Relaxed crystal structures

NaAgCuAuS2 (P4/nmm), relaxed in r2SCAN:
{"group": "P4/nmm", "origin": 2, "cell": {"a": 3.685, "c": 16.772}, "sites": [["Na", "2c", 0.25, 0.25, 0.1598], ["Ag", "2c", 0.25, 0.25, 0.6446], ["Cu", "2a", 0.75, 0.25, 0], ["Au", "2c", 0.25, 0.25, 0.4696], ["S", "2c", 0.25, 0.25, 0.3227], ["S", "2c", 0.25, 0.25, 0.9124]]}

NaAgCuAuS2 (Fddd), relaxed in r2SCAN:
{"group": "Fddd", "origin": 2, "cell": {"a": 10.38, "b": 13.896, "c": 13.133}, "sites": [["Na", "16d", 0.5, 0.5, 0.5], ["Ag", "16e", 0.3054, 0.125, 0.125], ["Cu", "16f", 0.125, 0.2799, 0.125], ["Au", "16g", 0.125, 0.125, 0.2856], ["S", "32h", 0.2243, 0.277, 0.2721]]}

NaAgCuAuS2 (P2/c), relaxed in r2SCAN:
{"group": "P2/c", "cell": {"a": 8.521, "b": 8.31, "c": 7.034, "beta": 109.13}, "sites": [["Na", "2e", 0, 0.1155, 0.25], ["Na", "2e", 0, 0.6327, 0.25], ["Ag", "4g", 0.3192, 0.1265, 0.0478], ["Cu", "4g", 0.2516, 0.3832, 0.5154], ["Au", "2f", 0.5, 0.4033, 0.25], ["Au", "2f", 0.5, 0.8452, 0.25], ["S", "4g", 0.2099, 0.1421, 0.6532], ["S", "4g", 0.2124, 0.3883, 0.1801]]}

NaAgCuAuS2 (P21/c), relaxed in r2SCAN:
{"group": "P2_1/c", "cell": {"a": 8.326, "b": 8.237, "c": 7.124, "beta": 104.71}, "sites": [["Na", "4e", 0.0092, 0.376, 0.2366], ["Ag", "4e", 0.3082, 0.3881, 0.0046], ["Cu", "4e", 0.2506, 0.6339, 0.498], ["Au", "4e", 0.4985, 0.6225, 0.2811], ["S", "4e", 0.2118, 0.3887, 0.6276], ["S", "4e", 0.2096, 0.6407, 0.1651]]}

NaAgCuAuS2 (I-4m2), relaxed in r2SCAN:
{"group": "I-4m2", "cell": {"a": 8.573, "c": 12.84}, "sites": [["Na", "8i", 0.2485, 0, 0.3877], ["S", "8i", 0.2686, 0, 0.1198], ["S", "8i", 0.2262, 0, 0.6095], ["Au", "4e", 0, 0, 0.1622], ["Au", "4f", 0, 0.5, 0.4052], ["Cu", "8g", 0.1554, 0.1554, 0], ["Ag", "8h", 0.1823, 0.6823, 0.25]]}

NaAgCuAuS2 (Pbcm), relaxed in r2SCAN:
{"group": "Pbcm", "cell": {"a": 8.266, "b": 7.084, "c": 16.159}, "sites": [["Na", "4c", 0.1172, 0.25, 0], ["Na", "4c", 0.6338, 0.25, 0], ["Ag", "8e", 0.1316, 0.9204, 0.1541], ["Cu", "8e", 0.3848, 0.4173, 0.1265], ["S", "8e", 0.1413, 0.5671, 0.1054], ["S", "8e", 0.3892, 0.0981, 0.1055], ["Au", "4d", 0.1501, 0.5615, 0.25], ["Au", "4d", 0.3945, 0.1033, 0.25]]}

NaAgCuAuS2 (P2/m), relaxed in r2SCAN:
{"group": "P2/m", "cell": {"a": 7.253, "b": 4.057, "c": 8.443, "beta": 106.63}, "sites": [["Na", "1a", 0, 0, 0], ["Na", "1e", 0.5, 0.5, 0], ["Ag", "2m", 0.2438, 0, 0.7072], ["Cu", "2n", 0.2553, 0.5, 0.2566], ["Au", "1f", 0, 0.5, 0.5], ["Au", "1g", 0.5, 0, 0.5], ["S", "2m", 0.3869, 0, 0.2125], ["S", "2n", 0.0717, 0.5, 0.7888]]}

NaAgCuAuS2 (C2/m), relaxed in r2SCAN:
{"group": "C2/m", "cell": {"a": 14.072, "b": 9.536, "c": 9.569, "beta": 132.79}, "sites": [["Na", "2a", 0, 0, 0], ["Na", "2c", 0, 0, 0.5], ["Na", "4e", 0.25, 0.25, 0], ["Ag", "4i", 0.1977, 0, 0.4409], ["Ag", "4i", 0.4527, 0, 0.216], ["Cu", "8j", 0.1291, 0.3443, 0.5352], ["Au", "8j", 0.1282, 0.335, 0.2173], ["S", "4i", 0.2761, 0, 0.8396], ["S", "4i", 0.2778, 0, 0.2381], ["S", "8j", 0.0266, 0.2013, 0.292]]}

NaAgCuAuS2 (I-4m2), relaxed in r2SCAN:
{"group": "I-4m2", "cell": {"a": 9.582, "c": 10.239}, "sites": [["Na", "8i", 0.2581, 0, 0.3693], ["S", "8i", 0.2934, 0, 0.0904], ["S", "8i", 0.1913, 0, 0.6461], ["Ag", "4e", 0, 0, 0.1702], ["Ag", "4f", 0, 0.5, 0.4249], ["Cu", "8g", 0.1522, 0.1522, 0], ["Au", "8h", 0.1683, 0.6683, 0.25]]}

NaAgCuAuS2 (I-4m2), relaxed in HSE06:
{"group": "I-4m2", "cell": {"a": 9.543, "c": 10.596}, "sites": [["Na", "8i", 0.2574, 0, 0.369], ["S", "8i", 0.289, 0, 0.0953], ["S", "8i", 0.1963, 0, 0.6437], ["Ag", "4e", 0, 0, 0.1808], ["Ag", "4f", 0, 0.5, 0.4362], ["Cu", "8g", 0.1501, 0.1501, 0], ["Au", "8h", 0.1644, 0.6644, 0.25]]}

NaAgCuAuS2 (P2/c), relaxed in HSE06:
{"group": "P2/c", "cell": {"a": 8.54, "b": 8.374, "c": 7.16, "beta": 107.93}, "sites": [["Na", "2e", 0, 0.1204, 0.25], ["Na", "2e", 0, 0.6312, 0.25], ["Ag", "4g", 0.2909, 0.1285, 0.0271], ["Cu", "4g", 0.2502, 0.383, 0.5059], ["Au", "2f", 0.5, 0.3946, 0.25], ["Au", "2f", 0.5, 0.8552, 0.25], ["S", "4g", 0.2133, 0.1411, 0.6466], ["S", "4g", 0.2148, 0.3887, 0.1734]]}

NaAgCuAuS2 (Cc), relaxed in r2SCAN:
{"group": "Cc", "cell": {"a": 15.15, "b": 4.357, "c": 7.508, "beta": 100.53}, "sites": [["Na", "4a", 0, 0.2468, 0], ["Ag", "4a", 0.1486, 0.2942, 0.7102], ["Cu", "4a", 0.2378, 0.1088, 0.4368], ["Au", "4a", 0.3357, 0.4937, 0.7264], ["S", "4a", 0.0981, 0.2395, 0.3666], ["S", "4a", 0.3544, 0.1894, 0.9862]]}

NaAgCuAuS2 (Cc), relaxed in HSE06:
{"group": "Cc", "cell": {"a": 15.408, "b": 4.385, "c": 7.547, "beta": 99.83}, "sites": [["Na", "4a", 0, 0.2495, 0], ["Ag", "4a", 0.1449, 0.3112, 0.7042], ["Cu", "4a", 0.237, 0.0849, 0.4347], ["Au", "4a", 0.3401, 0.4931, 0.7212], ["S", "4a", 0.1005, 0.2276, 0.3669], ["S", "4a", 0.3556, 0.1962, 0.9794]]}
